Relaxed surfaces of Ti2GaN (P63/mmc)

Miller indices refer to the conventional cell with roughly a = 3.0 Å, c = 13.3 Å. A slab's termination, or an adsorbate's site, needn't be the most stable one. Unless it was free, the lattice is the bulk crystal's, which may come from another functional.

A (10-14) slab (12 Ga, 12 N and 24 Ti atoms), relaxed in r2SCAN:
48
Lattice="2.9979 0 0 0 16.8372 0 0 0 26.2804" pbc="T T F"
Ti 0 3.816 7.437
Ga 0 6.639 7.413
N 0 10.418 7.93
Ti 1.499 9.013 8.036
N 0 2.029 8.089
Ti 1.499 11.779 8.156
Ga 0 14.057 8.637
Ti 0 0.156 8.74
Ti 1.499 2.431 9.403
Ga 1.499 5.163 9.363
N 1.499 0.433 10.061
Ti 0 7.389 10.077
N 1.499 8.827 10.076
Ti 0 10.273 10.113
Ti 1.499 15.275 10.692
Ga 1.499 12.536 10.756
Ti 0 0.788 11.451
Ga 0 3.554 11.451
Ti 1.499 5.784 12.097
N 0 7.229 12.123
Ti 1.499 8.68 12.14
N 0 15.641 12.101
Ga 0 10.917 12.798
Ti 0 13.681 12.783
Ga 1.499 1.94 13.482
Ti 1.499 16.013 13.497
Ti 0 4.176 14.141
N 1.499 5.628 14.157
Ti 0 7.072 14.183
N 1.499 14.053 14.179
Ga 1.499 9.303 14.829
Ti 1.499 12.069 14.83
Ga 0 0.321 15.525
Ti 0 14.419 15.589
Ti 1.499 2.583 16.167
N 0 4.03 16.204
Ti 1.499 5.468 16.204
N 0 12.424 16.219
Ga 0 7.693 16.917
Ti 0 10.425 16.877
Ti 1.499 12.701 17.54
Ga 1.499 15.637 17.643
Ti 0 1.078 18.125
Ti 0 3.844 18.244
N 1.499 10.828 18.191
N 1.499 2.439 18.35
Ti 1.499 9.041 18.844
Ga 1.499 6.218 18.868

A (10-13) slab (20 Ga, 20 N and 40 Ti atoms), relaxed in r2SCAN:
80
Lattice="2.9979 0 0 0 30.7446 0 0 0 25.8917" pbc="T T F"
N 0 5.549 7.414
Ti 0 3.882 8.286
Ga 1.499 9.04 8.327
Ti 1.499 19.222 8.331
Ga 0 24.297 8.33
Ti 1.499 6.276 8.354
N 1.499 12.775 8.409
N 0 28.074 8.357
Ti 1.499 29.451 8.388
Ti 0 14.146 8.459
Ga 0 0.997 8.604
Ti 0 11.399 8.686
Ga 1.499 16.428 8.686
Ti 0 21.572 8.668
Ti 1.499 26.704 8.661
N 1.499 4.447 9.518
N 0 19.754 9.602
Ti 1.499 2.514 10.434
Ga 0 7.724 10.39
Ti 0 17.897 10.534
Ga 1.499 23.054 10.499
Ti 0 28.222 10.538
Ti 1.499 12.884 10.594
N 0 11.452 10.737
N 1.499 26.786 10.703
Ti 0 4.976 10.843
Ti 1.499 10.032 10.91
Ti 1.499 20.323 10.926
Ti 0 25.361 10.897
Ga 1.499 30.547 10.863
Ga 0 15.188 10.966
N 0 3.085 11.761
N 1.499 18.451 11.874
Ti 0 1.219 12.699
Ga 1.499 6.364 12.715
Ti 0 11.565 12.815
Ti 1.499 16.591 12.802
Ga 0 21.737 12.782
Ti 1.499 26.928 12.768
N 1.499 10.11 12.946
N 0 25.483 12.946
Ti 1.499 3.63 13.089
Ti 0 8.655 13.077
Ti 1.499 24.038 13.124
Ga 0 29.228 13.11
Ga 1.499 13.857 13.177
Ti 0 19.002 13.193
N 1.499 1.77 14.017
N 0 17.136 14.131
Ga 0 5.033 14.926
Ti 1.499 10.189 14.981
Ti 0 15.245 15.049
Ga 1.499 20.418 15.028
Ti 0 25.605 14.994
Ti 1.499 30.642 14.966
N 0 8.769 15.155
N 1.499 24.18 15.188
Ti 1.499 7.337 15.298
Ti 0 2.324 15.357
Ti 0 22.743 15.354
Ga 1.499 27.911 15.393
Ga 0 12.497 15.501
Ti 1.499 17.707 15.457
N 0 0.467 16.289
N 1.499 15.774 16.373
Ga 1.499 3.793 17.206
Ti 0 8.821 17.206
Ti 1.499 24.261 17.231
Ti 0 29.394 17.224
Ga 0 19.224 17.288
Ti 0 6.075 17.433
N 1.499 7.445 17.483
Ti 1.499 13.945 17.538
Ti 1.499 21.514 17.503
N 0 22.891 17.534
Ti 1.499 0.999 17.561
Ga 1.499 11.181 17.565
Ti 0 16.339 17.606
Ga 0 26.669 17.562
N 0 14.672 18.478

A (1 0 -1 10) slab (18 Ga, 18 N and 36 Ti atoms), relaxed in r2SCAN:
72
Lattice="2.9979 0 0 0 29.1497 0 0 0 25.4072" pbc="T T F"
Ti 1.499 4.768 7.427
N 0 6.094 7.898
Ga 0 13.725 7.909
Ti 1.499 18.655 7.903
N 1.499 20.613 8.142
Ga 0 27.403 8.197
Ti 1.499 22.522 8.276
Ti 0 2.382 8.466
Ti 1.499 7.216 8.675
Ga 1.499 11.562 9.022
Ti 0 16.287 8.966
N 1.499 3.653 9.108
N 0 18.352 9.232
Ga 1.499 25.159 9.274
Ti 0 20.404 9.484
Ti 1.499 0.034 9.607
Ti 0 4.969 9.757
Ga 0 9.206 9.88
N 0 1.35 10.248
Ti 1.499 13.966 10.261
N 1.499 16.022 10.387
Ti 1.499 18.076 10.638
Ga 0 22.875 10.581
Ti 1.499 2.638 10.886
Ti 0 26.906 10.914
Ga 1.499 6.7 11.299
Ti 0 11.647 11.307
N 1.499 28.214 11.463
N 0 13.71 11.665
Ti 0 15.775 11.83
Ga 1.499 20.604 11.807
Ti 0 0.353 12.067
Ti 1.499 24.632 12.07
Ti 1.499 9.281 12.325
Ga 0 4.401 12.441
N 1.499 11.351 12.704
N 0 25.926 12.704
Ga 0 18.3 12.966
Ti 1.499 13.421 13.082
Ti 0 22.348 13.34
Ti 1.499 27.219 13.337
Ga 1.499 2.097 13.6
Ti 0 6.926 13.577
N 0 8.991 13.742
N 1.499 23.637 13.944
Ti 0 11.055 14.1
Ga 1.499 16.001 14.108
Ti 1.499 20.063 14.521
Ti 0 24.945 14.493
Ti 1.499 4.625 14.77
Ga 0 28.976 14.826
N 1.499 6.679 15.021
Ti 1.499 8.735 15.146
N 0 21.351 15.16
Ga 0 13.496 15.527
Ti 0 17.732 15.65
Ti 1.499 22.668 15.801
Ti 0 2.297 15.923
Ga 1.499 26.692 16.133
N 0 4.349 16.175
N 1.499 19.048 16.299
Ti 0 6.414 16.442
Ga 1.499 11.14 16.385
Ti 1.499 15.485 16.732
Ti 0 20.32 16.941
Ti 1.499 0.179 17.131
Ga 0 24.448 17.211
N 1.499 2.088 17.265
Ti 1.499 4.046 17.505
Ga 0 8.976 17.498
N 0 16.608 17.509
Ti 1.499 17.933 17.98

A (11-28) slab (20 Ga, 20 N and 40 Ti atoms), relaxed in r2SCAN:
80
Lattice="5.1925 0 0 0 17.873 0 0 0 25.3815" pbc="T T F"
Ti 1.83 5.659 7.454
Ti 3.363 14.595 7.454
N 2.755 3.99 7.686
Ga 0.906 8.243 7.746
N 2.437 12.926 7.686
Ga 4.287 17.179 7.746
Ti 3.496 2.161 8.096
Ti 1.696 11.097 8.096
Ti 4.364 4.78 8.549
Ti 0.828 13.716 8.549
Ga 3.495 7.412 8.673
Ga 1.698 16.348 8.673
N 5.151 2.906 8.773
N 0.042 11.842 8.773
Ti 0.777 1.071 9.191
Ti 4.416 10.007 9.191
Ti 1.676 3.746 9.48
Ti 3.517 12.683 9.48
N 2.55 1.907 9.877
Ga 0.936 6.409 9.908
N 2.643 10.844 9.877
Ga 4.257 15.346 9.908
Ti 3.393 0.064 10.263
Ti 1.8 9 10.263
Ti 4.263 2.764 10.718
Ti 0.93 11.7 10.718
N 5.158 0.892 11.018
Ga 3.436 5.374 11.022
N 0.034 9.829 11.018
Ga 1.757 14.31 11.022
Ti 4.337 7.96 11.348
Ti 0.856 16.897 11.348
Ti 1.706 1.766 11.776
Ti 3.487 10.702 11.776
Ga 0.841 4.37 12.093
N 2.618 8.833 12.145
Ga 4.352 13.306 12.093
N 2.574 17.77 12.145
Ti 1.731 6.978 12.49
Ti 3.461 15.915 12.49
Ti 4.328 0.723 12.891
Ti 0.865 9.659 12.891
N 5.171 7.804 13.236
N 0.022 16.74 13.236
Ga 3.437 3.331 13.289
Ga 1.756 12.268 13.289
Ti 4.302 5.935 13.606
Ti 0.89 14.872 13.606
Ti 3.452 8.677 14.033
Ti 1.741 17.614 14.033
Ga 0.839 2.327 14.359
N 2.562 6.809 14.364
Ga 4.353 11.264 14.359
N 2.631 15.745 14.364
Ti 1.667 4.937 14.664
Ti 3.526 13.874 14.664
Ti 0.797 7.637 15.119
Ti 4.396 16.573 15.119
Ga 3.532 1.292 15.474
N 5.146 5.793 15.504
Ga 1.661 10.228 15.474
N 0.047 14.73 15.504
Ti 4.272 3.955 15.901
Ti 0.92 12.891 15.901
Ti 3.373 6.63 16.191
Ti 1.82 15.567 16.191
N 2.555 4.795 16.609
N 2.638 13.732 16.609
Ga 0.898 0.289 16.708
Ga 4.294 9.226 16.708
Ti 1.768 2.921 16.832
Ti 3.424 11.857 16.832
Ti 0.9 5.54 17.285
Ti 4.293 14.477 17.285
Ga 1.69 8.394 17.636
Ga 3.502 17.331 17.636
N 0.159 3.711 17.696
N 5.033 12.648 17.696
Ti 4.426 2.042 17.927
Ti 0.767 10.978 17.927

A (10-13) slab (10 Ga, 10 N and 20 Ti atoms), relaxed in r2SCAN with the first 16 atoms held:
40
Lattice="2.9979 0 0 1.499 15.3723 0 0 0 24.9828" pbc="T T F"
Ti 1.499 2.528 10.497
Ga 2.998 7.692 10.521
Ti 1.499 12.857 10.545
N 2.998 11.426 10.708
Ti 2.998 4.952 10.918
Ti 1.499 9.995 10.87
Ga 2.998 15.159 10.894
N 2.998 3.082 11.827
Ti 2.998 1.212 12.736
Ga 1.499 6.377 12.759
Ti 2.998 11.541 12.783
N 1.499 10.11 12.946
Ti 2.998 8.679 13.109
Ga 1.499 13.844 13.132
Ti 1.499 3.636 13.156
N 1.499 1.767 14.065
N 2.998 5.546 7.486
Ti 2.998 3.878 8.348
Ga 1.499 8.992 8.333
Ti 1.499 6.269 8.428
N 1.499 12.725 8.364
Ti 2.998 14.099 8.405
Ga 2.998 1.008 8.664
Ti 2.998 11.354 8.656
N 1.499 4.441 9.583
Ga 2.998 5.041 14.985
Ti 1.499 10.22 15
Ti 2.998 15.261 14.998
N 2.998 8.794 15.181
Ti 1.499 7.359 15.336
Ti 2.998 2.318 15.407
Ga 2.998 12.526 15.41
N 2.998 0.452 16.324
Ga 1.499 3.806 17.249
Ti 2.998 8.852 17.226
Ti 1.499 14.001 17.249
Ti 2.998 6.104 17.474
N 1.499 7.477 17.519
Ti 1.499 0.984 17.594
Ga 1.499 11.267 17.571

A (10-18) slab (16 Ga, 16 N and 32 Ti atoms), relaxed in r2SCAN:
64
Lattice="2.9979 0 0 0 24.6382 0 0 0 25.4859" pbc="T T F"
Ga 1.499 1.668 7.406
Ti 1.499 5.829 7.466
N 0 7.196 7.781
Ti 0 17.504 7.929
Ti 0 21.387 7.928
N 0 19.475 7.981
Ga 1.499 12.596 8.401
Ti 1.499 8.379 8.466
Ti 0 3.539 8.681
Ga 0 24.118 8.691
N 1.499 4.908 9.237
Ti 1.499 15.247 9.198
N 1.499 17.33 9.281
Ti 1.499 19.398 9.34
Ga 0 10.429 9.557
Ti 0 6.271 9.759
Ti 1.499 1.365 10.163
Ga 1.499 21.973 10.185
N 0 2.726 10.593
Ti 0 13.013 10.638
N 0 15.093 10.63
Ti 0 17.171 10.702
Ti 1.499 4.071 11.098
Ga 1.499 8.151 11.148
Ti 0 23.853 11.532
Ga 0 19.791 11.625
Ti 1.499 10.812 11.963
N 1.499 0.558 12.054
N 1.499 12.898 12.074
Ti 1.499 14.975 12.085
Ti 0 1.905 12.529
Ga 0 5.977 12.482
Ga 1.499 17.599 13.004
Ti 1.499 21.67 12.957
Ti 0 8.6 13.401
N 0 10.677 13.412
N 0 23.017 13.432
Ti 0 12.763 13.523
Ga 1.499 3.784 13.861
Ti 1.499 24.361 13.954
Ga 0 15.424 14.338
Ti 0 19.504 14.388
Ti 1.499 6.404 14.784
Ti 1.499 10.562 14.848
N 1.499 8.482 14.856
N 1.499 20.849 14.893
Ga 0 1.602 15.301
Ti 0 22.21 15.323
Ti 1.499 17.304 15.727
Ga 1.499 13.146 15.928
Ti 0 4.178 16.146
N 0 6.245 16.205
N 0 18.667 16.249
Ti 0 8.328 16.288
Ti 1.499 20.036 16.805
Ga 1.499 24.096 16.795
Ti 0 15.196 17.02
Ga 0 10.979 17.085
N 1.499 4.1 17.505
Ti 1.499 2.188 17.558
Ti 1.499 6.071 17.557
N 1.499 16.38 17.704
Ti 0 17.746 18.02
Ga 0 21.907 18.08

A (10-16) slab (14 Ga, 14 N and 28 Ti atoms), relaxed in r2SCAN:
56
Lattice="2.9979 0 0 0 20.4525 0 0 0 25.4264" pbc="T T F"
Ti 1.499 7.264 7.448
Ga 1.499 14.255 7.377
Ti 1.499 0.282 7.458
N 0 8.659 7.58
N 1.499 18.858 7.749
Ga 1.499 3.021 7.932
Ti 1.499 16.891 7.99
Ti 1.499 9.927 8.092
Ga 0 12.127 8.882
Ti 0 5.173 9
Ti 0 18.966 9.114
N 1.499 6.586 9.328
N 0 16.878 9.358
Ga 0 1.186 9.617
Ti 0 14.796 9.618
Ti 0 8.012 9.667
Ti 1.499 3.208 10.733
Ga 1.499 10.076 10.772
Ti 1.499 16.957 10.792
N 0 4.623 10.994
N 1.499 14.878 11.036
Ti 1.499 6.024 11.302
Ti 1.499 12.8 11.252
Ga 1.499 19.657 11.339
Ti 0 1.245 12.416
Ga 0 8.102 12.403
Ti 0 14.947 12.476
N 1.499 2.655 12.713
N 0 12.882 12.713
Ti 0 4.066 13.01
Ti 0 10.817 12.95
Ga 0 17.662 13.024
Ga 1.499 6.107 14.087
Ti 1.499 19.74 14.125
Ti 1.499 12.963 14.175
N 0 0.687 14.432
N 1.499 10.886 14.39
Ti 1.499 8.806 14.634
Ti 1.499 2.102 14.693
Ga 1.499 15.687 14.655
Ga 0 4.125 15.809
Ti 0 10.968 15.809
Ti 0 17.751 15.759
N 0 8.886 16.068
N 1.499 19.178 16.099
Ti 0 6.798 16.312
Ti 0 0.138 16.426
Ga 0 13.636 16.545
Ti 1.499 15.836 17.334
Ti 1.499 8.872 17.436
Ga 1.499 2.29 17.495
N 1.499 6.905 17.677
N 0 17.105 17.846
Ti 1.499 5.029 17.968
Ga 1.499 11.509 18.05
Ti 1.499 18.5 17.979

A (10-15) slab (12 Ga, 12 N and 24 Ti atoms), relaxed in r2SCAN with the first 18 atoms held:
48
Lattice="2.9979 0 0 1.499 18.5515 0 0 0 25.5194" pbc="T T F"
Ti 1.499 10.896 10.75
Ti 1.499 1.317 11.06
Ga 1.499 4.073 11.336
N 2.998 17.835 11.49
Ga 2.998 13.046 11.645
Ti 2.998 15.802 11.921
Ti 2.998 6.223 12.23
N 1.499 7.651 12.418
Ti 2.998 9.079 12.605
Ti 1.499 18.052 12.914
Ga 2.998 2.256 13.191
N 1.499 16.018 13.345
Ga 1.499 11.229 13.5
Ti 1.499 13.985 13.776
Ti 1.499 4.406 14.085
N 2.998 5.834 14.273
Ti 1.499 7.262 14.46
Ti 2.998 16.235 14.769
Ti 1.499 4.797 7.396
Ga 1.499 7.592 7.668
N 1.499 2.951 7.849
Ga 2.998 16.878 7.901
Ti 1.499 1.016 8.271
Ti 2.998 9.888 8.556
N 1.499 11.296 8.603
Ti 2.998 12.613 8.983
Ti 2.998 3.185 9.199
Ga 2.998 5.911 9.456
N 2.998 1.121 9.633
Ga 1.499 14.881 9.611
Ti 1.499 17.62 10.08
Ti 1.499 8.043 10.404
N 2.998 9.465 10.567
Ga 1.499 0.407 15.034
N 2.998 14.185 15.194
Ga 2.998 9.4 15.391
Ti 2.998 12.128 15.646
Ti 2.998 2.582 15.912
N 1.499 4.026 16.112
Ti 2.998 5.468 16.323
Ti 1.499 14.318 16.539
N 1.499 12.38 16.994
Ga 1.499 17.184 16.965
Ga 1.499 7.721 17.211
Ti 1.499 10.534 17.451
Ti 1.499 0.832 17.69
N 2.998 2.161 18.058
Ti 1.499 3.561 18.055
